Relaxed structures: P21/m ZrSe3(001) on I-42d CuInS2(110)

2 cells of ZrSe3(001) on 1 of CuInS2(110), with [1-10] along [1-11]; the film is strained by +3.4% and +2.5% in the plane and −1.1% along its normal. The learned potential PET-MAD placed the film on the substrate, for up to three pairs of terminations. DFT then relaxed up to 6 Å on each side of the interface, with the rest of the substrate held and the rest of the film rigid, and the same atoms of each slab alone.

The interface (12 Cu, 12 In, 24 S, 36 Se and 12 Zr atoms), relaxed in r2SCAN+rVV10:
96
Lattice="6.7768 0 0 -2.3177 6.3681 0 0 0 64" pbc="T T F"
S 1.046 3.769 7.467
S 5.702 0.843 7.591
In 1.35 5.997 8.2
Cu -0.854 2.984 8.268
Cu 2.058 3.312 9.449
S 4.342 3.916 9.536
In 0.067 0.03 9.617
S 2.329 0.976 9.757
S 1.138 4.064 11.442
In 5.593 3.179 11.551
Cu 1.089 6.367 11.551
S 5.591 0.704 11.676
S 2.187 0.704 13.388
Cu 0 0 13.501
In 2.23 3.184 13.501
S 4.546 4.072 13.614
S 5.705 0.888 15.332
In 3.388 0 15.444
Cu -1.159 3.184 15.444
S 1.028 3.888 15.557
S 4.416 3.888 17.275
In 0 0 17.388
Cu 2.23 3.184 17.388
S 2.316 0.888 17.501
S 1.157 4.072 19.218
Cu 3.388 0 19.331
In -1.159 3.184 19.331
S 5.575 0.704 19.444
S 2.187 0.704 21.162
Cu 0 0 21.275
In 2.23 3.184 21.275
S 4.546 4.072 21.388
S 5.705 0.888 23.105
In 3.388 0 23.218
Cu -1.159 3.184 23.218
S 1.028 3.888 23.331
S 4.415 3.891 25.031
In 6.77 0 25.166
Cu 2.228 3.187 25.172
S 2.311 0.887 25.273
S 1.163 4.099 26.992
In -1.142 3.2 27.088
Cu 3.301 0.029 27.184
S 5.51 0.718 27.188
Cu -2.069 6.226 28.564
In 2.37 2.96 28.83
S 2.257 0.587 29.096
S 4.555 4.054 29.116
Se 6.255 0.375 31.627
Se 1.717 3.545 31.613
Se 4.317 1.713 31.86
Se -0.214 4.898 31.878
Zr -0.326 2.574 33.334
Zr 1.931 5.796 33.338
Se 1.95 1.006 34.275
Se 4.183 4.194 34.274
Se 5.351 1.002 35.295
Se 0.818 4.175 35.277
Zr 3.072 2.597 36.222
Zr -1.475 5.781 36.222
Se 2.878 0.274 37.817
Se 5.108 3.458 37.817
Se 1.052 1.719 37.854
Se 3.282 4.903 37.854
Se 5.221 1.017 41.051
Se 3.386 2.453 41.089
Se 0.673 4.201 41.051
Se -1.161 5.637 41.089
Zr 3.199 0.141 42.684
Zr 5.429 3.325 42.684
Se 0.92 1.731 43.631
Se 3.15 4.915 43.631
Se 4.315 1.729 44.634
Se -0.233 4.913 44.634
Zr 6.584 0.138 45.581
Zr 2.037 3.322 45.581
Se 1.843 0.999 47.176
Se 0.017 2.445 47.214
Se 4.072 4.183 47.176
Se 2.246 5.629 47.214
Se 4.185 1.742 50.41
Se 2.35 3.179 50.449
Se -0.362 4.926 50.41
Se -2.197 6.362 50.449
Zr 2.163 0.866 52.044
Zr 4.393 4.05 52.044
Se -0.112 2.457 52.998
Se 2.118 5.641 52.998
Se 3.279 2.457 53.983
Se -1.269 5.641 53.983
Zr 5.546 0.87 54.949
Zr 0.999 4.054 54.949
Se -1.077 3.126 56.546
Se 1.153 6.31 56.546
Se 0.836 1.79 56.553
Se 3.066 4.974 56.553

The strained slab of P21/m ZrSe3(001) alone (36 Se and 12 Zr atoms), relaxed in r2SCAN+rVV10:
48
Lattice="6.7768 0 0 -2.3177 6.3681 0 0 0 38.4" pbc="T T F"
Se 6.309 0.331 6.799
Se 4.389 1.676 6.8
Se 1.762 3.515 6.799
Se -0.158 4.86 6.8
Zr -0.312 2.595 8.398
Zr 1.917 5.779 8.398
Se 1.96 1.004 9.343
Se 4.189 4.188 9.343
Se 5.35 1.003 10.347
Se 0.803 4.187 10.347
Zr 3.075 2.596 11.287
Zr -1.472 5.779 11.287
Se 2.881 0.273 12.882
Se 1.055 1.718 12.92
Se 5.111 3.457 12.882
Se 3.285 4.902 12.92
Se 5.224 1.016 16.116
Se 0.676 4.2 16.116
Se 3.389 2.452 16.155
Se -1.158 5.636 16.155
Zr 3.202 0.14 17.749
Zr 5.432 3.324 17.749
Se 0.923 1.73 18.696
Se 3.153 4.914 18.696
Se 4.318 1.728 19.699
Se -0.23 4.912 19.699
Zr 6.587 0.137 20.647
Zr 2.04 3.321 20.647
Se 1.846 0.998 22.242
Se 4.075 4.182 22.242
Se 0.02 2.443 22.279
Se 2.249 5.627 22.279
Se 4.188 1.741 25.476
Se 2.354 3.177 25.514
Se -0.359 4.925 25.476
Se -2.194 6.361 25.514
Zr 2.167 0.865 27.109
Zr 4.396 4.049 27.109
Se -0.109 2.456 28.064
Se 2.121 5.64 28.064
Se 3.282 2.456 29.048
Se -1.266 5.64 29.048
Zr 5.549 0.869 30.015
Zr 1.002 4.053 30.015
Se 0.839 1.789 31.619
Se -1.074 3.125 31.611
Se 3.069 4.973 31.619
Se 1.156 6.309 31.611
